Relaxed point defects in Tm8Ni3Pt21 (Fm-3m)

Each is one defect in a periodic cell, named by the atoms that it adds and removes. Nearby atoms may have rearranged, and its site needn't be the most stable one. Unless it was free, the lattice is the bulk crystal's, which may come from another functional.

One interstitial B atom (BNi6Pt42Tm16), relaxed in r2SCAN with the lattice free:
65
Lattice="-8.068 0 8.068 0 -8.068 8.068 16.136 16.136 -16.136" pbc="T T T"
Pt 12.105 12.102 -10.078
Pt 12.144 10.057 -8.074
Pt 10.06 12.141 -8.074
Pt 12.144 8.068 -6.084
Tm 10.089 10.086 -6.055
Pt 8.071 12.141 -6.084
Pt 8.071 8.068 -6.046
Pt 8.071 6.078 -4
Pt 12.105 6.063 -4.04
Pt 6.081 8.068 -4
Pt 10.06 8.068 -4
Pt 8.071 10.057 -4
Pt 6.066 12.102 -4.04
Pt 4.037 4.034 -2.01
Pt 8.071 4.073 -1.995
Tm 6.078 6.075 -1.998
Tm 10.063 6.075 -1.998
Pt 4.076 8.068 -1.995
Ni 8.071 8.068 -2.002
Tm 6.078 10.06 -1.998
Pt 3.997 1.989 -0.006
Pt 8.071 2.027 -0.006
Pt 1.992 3.994 -0.006
Pt 6.081 4.073 -0.006
Pt 4.076 6.078 -0.006
Ni 8.071 6.071 -0.006
Pt 2.03 8.068 -0.006
Ni 6.074 8.068 -0.006
B 8.071 8.068 -0.006
Ni 0.003 0 1.991
Pt 3.997 0 1.984
Tm 1.995 1.992 1.987
Tm 6.052 2.018 2.013
Pt 0.003 3.994 1.984
Pt 4.037 4.034 1.999
Tm 2.021 6.049 2.013
Tm 6.078 6.075 1.987
Pt 0.003 -1.99 3.989
Pt 4.037 -2.005 4.028
Pt -1.987 0 3.989
Pt 1.992 0 3.989
Pt 0.003 1.989 3.989
Pt 4.037 2.004 4.028
Pt -2.002 4.034 4.028
Pt 2.007 4.034 4.028
Tm -2.016 -2.019 6.044
Tm 2.021 -2.019 6.044
Pt 0.003 0 6.035
Tm -2.016 2.018 6.044
Tm 2.021 2.018 6.044
Pt 0.003 -4.074 6.073
Pt -4.071 0 6.073
Ni 0.003 -6.072 8.062
Pt -1.987 -4.074 8.062
Pt -4.071 -1.99 8.062
Pt 0.003 -2.028 8.062
Ni -6.069 0 8.062
Pt -2.025 0 8.062
Tm -1.99 -6.076 10.055
Pt -4.031 -4.034 10.067
Tm -6.073 -1.993 10.055
Tm -2.016 -2.019 10.081
Pt -4.031 -6.064 12.096
Pt -6.061 -4.034 12.096
Tm -6.073 -6.076 14.138
